Relaxed structures from a DFT study of these cases:
- the reaction Zn(C2H5)* + F* + C2H6(g) → Zn(C2H5)2* + HF(g) at a top Zn atom (originally bonded to 4 F and 1 O) on fluorinated wurtzite ZnO(10-10), with 11.9 F per nm²
- the reaction Zn(C2H5)2* → Zn vacancy + Zn(C2H5)2(g) at a top Zn atom (originally bonded to 4 F and 1 O) on fluorinated wurtzite ZnO(10-10), with 11.9 F per nm²
- the reaction Zn* + 2 F* → Zn vacancy + ZnF2(g) at a top Zn atom (originally bonded to 4 F and 1 O) on fluorinated wurtzite ZnO(10-10), with 11.9 F per nm²
- the reaction Zn* + 2 F* + 2 C2H6(g) → Zn vacancy + Zn(C2H5)2(g) + 2 HF(g) at a top Zn atom (originally bonded to 4 F and 1 O) on fluorinated wurtzite ZnO(10-10), with 11.9 F per nm²
- the reaction Zn(C2H5)* + F* + Zn(C2H5)2(g) → Zn(C2H5)2* + ZnF(C2H5)(g) at a top Zn atom (originally bonded to 4 F and 1 O) on fluorinated wurtzite ZnO(10-10), with 11.9 F per nm²
- the reaction Zn* + 2 F* + Zn(C2H5)2(g) → Zn vacancy + 2 ZnF(C2H5)(g) at a top Zn atom (originally bonded to 4 F and 1 O) on fluorinated wurtzite ZnO(10-10), with 11.9 F per nm²
- a top Zn atom (originally bonded to 4 F and 1 O) carrying 1 C2H5 (the surface has 1 F fewer) on fluorinated wurtzite ZnO(10-10), with 11.9 F per nm²
- a top Zn atom (originally bonded to 4 F and 1 O) carrying 2 C2H5 (the surface has 2 F fewer) on fluorinated wurtzite ZnO(10-10), with 11.9 F per nm²

They can include metastable forms and reference structures, such as a clean host or a free molecule. Learned potentials proposed many of the starting structures, and made any amorphous part.

A slab (C4F30H10O48Zn64), relaxed in r2SCAN+rVV10 with the first 72 atoms held:
156
Lattice="12.232 0 0 -5.4269 10.9622 0 0 0 32.5" pbc="T T F"
F 7.604 2.604 6
F 3.189 5.344 6
F -1.225 8.085 6
F 6.592 10.825 6
F 5.708 0.108 6.566
F 1.293 2.848 6.566
F 9.11 5.589 6.566
F 4.696 8.329 6.566
Zn 0.763 1.065 7.164
Zn 8.58 3.806 7.164
Zn 4.166 6.546 7.164
Zn -0.249 9.287 7.164
Zn 6.806 1.475 7.353
Zn 2.391 4.216 7.353
Zn -2.023 6.957 7.353
Zn 5.794 9.697 7.353
O 2.419 0.333 7.753
O 10.237 3.073 7.753
O 5.822 5.814 7.753
O 1.407 8.554 7.753
F 8.484 0.379 7.923
F 4.069 3.119 7.923
F -0.345 5.86 7.923
F 7.472 8.6 7.923
O 11.643 0.29 8.563
Zn 10.093 1.431 8.645
O 7.228 3.031 8.563
Zn 5.678 4.171 8.645
O 2.813 5.771 8.563
Zn 1.264 6.912 8.645
O -1.601 8.512 8.563
Zn -3.151 9.652 8.645
Zn 3.641 1.34 8.679
Zn -0.774 4.081 8.679
Zn 7.043 6.822 8.679
Zn 2.629 9.562 8.679
F 5.519 0.695 8.988
F 1.105 3.436 8.988
F 8.922 6.176 8.988
F 4.507 8.917 8.988
Zn 12.2 0.006 10.413
Zn 7.785 2.747 10.413
Zn 3.371 5.487 10.413
Zn -1.044 8.228 10.413
O 9.46 1.704 10.505
O 5.045 4.444 10.505
O 0.63 7.185 10.505
O -3.784 9.925 10.505
O 3.331 1.725 10.573
O -1.083 4.466 10.573
O 6.734 7.206 10.573
O 2.319 9.947 10.573
Zn 6.114 0.017 10.766
Zn 1.699 2.757 10.766
Zn -2.716 5.498 10.766
Zn 5.102 8.238 10.766
Zn 9.171 0.023 11.44
Zn 10.832 2.724 11.447
Zn 4.756 2.763 11.44
Zn 0.342 5.504 11.44
Zn 6.417 5.465 11.447
Zn -4.073 8.244 11.44
Zn 2.002 8.205 11.447
Zn -2.412 10.946 11.447
O 0.27 1.677 11.48
O 6.446 1.766 11.519
O 8.087 4.417 11.48
O 2.031 4.507 11.519
O -2.384 7.247 11.519
O 3.673 7.158 11.48
O -0.742 9.898 11.48
O 5.433 9.988 11.519
O 2.49 0.315 13.335
O 8.649 0.339 13.319
O 10.302 3.035 13.328
O 4.247 3.118 13.31
Zn 8.616 4.051 13.34
O -0.195 5.829 13.336
O 5.888 5.789 13.332
O 1.494 8.554 13.323
O 7.646 8.61 13.306
Zn -0.193 9.567 13.344
Zn 0.81 1.361 13.357
Zn 6.995 1.392 13.375
Zn 2.576 4.132 13.379
Zn 4.208 6.829 13.351
Zn -1.853 6.884 13.364
Zn 5.955 9.637 13.375
Zn 7.328 6.853 14.041
Zn 3.949 1.361 14.075
O 5.574 0.324 14.238
Zn -0.528 4.094 14.152
O 8.967 5.808 14.219
Zn 1.226 6.842 14.213
O 4.544 8.563 14.213
O 11.697 0.341 14.328
O 1.142 3.102 14.252
O 7.249 3.079 14.313
O 2.854 5.808 14.343
O -1.581 8.56 14.298
Zn 2.863 9.628 14.289
Zn 9.995 1.349 14.364
Zn 5.578 4.12 14.401
Zn -3.265 9.618 14.383
F 3.319 1.963 15.845
F 6.785 7.513 15.844
F -1.205 4.44 15.988
F 0.632 7.338 16.05
Zn 9.271 5.395 16.09
Zn 4.908 8.188 16.092
O 2.32 9.991 16.116
Zn 0.591 10.877 16.135
Zn 0.126 0.078 16.175
O 9.376 1.652 16.178
Zn 1.469 2.79 16.163
Zn 7.823 2.8 16.183
O 5.063 4.459 16.235
Zn 3.469 5.577 16.225
Zn -1.07 8.39 16.152
O -3.753 9.881 16.265
F 6.195 1.787 16.856
F -2.478 7.168 16.894
F 5.372 9.945 16.874
O 0.222 1.746 17.038
O 3.624 7.253 17.041
F 2.285 4.259 17.097
O 8.065 4.43 17.1
O -0.74 9.955 17.087
Zn 8.983 0.05 17.375
Zn 4.504 2.912 17.431
Zn 2.201 8.455 17.41
Zn 10.719 2.347 17.477
Zn 8.046 8.324 17.457
Zn 6.391 5.175 17.627
Zn -2.402 10.709 17.641
F 3.472 1.511 18.3
H 10.123 4.16 18.26
F 6.991 6.942 18.271
H 0.327 8.194 18.358
F 9.842 1.162 18.73
F 2.788 9.795 18.689
H -0.486 3.474 18.843
F 5.358 4.016 18.797
H 1.682 6.999 18.751
F -3.283 9.392 18.8
Zn -0.419 5.864 18.927
C -1.333 4.157 19.051
C 0.71 7.432 19.062
H 9.846 2.83 20.428
C 10.256 3.84 20.405
C 0.817 8.043 20.464
H 1.538 8.86 20.488
H 9.445 4.538 20.615
H -0.15 8.437 20.782
H -1.248 3.924 21.213
H 1.129 7.297 21.196
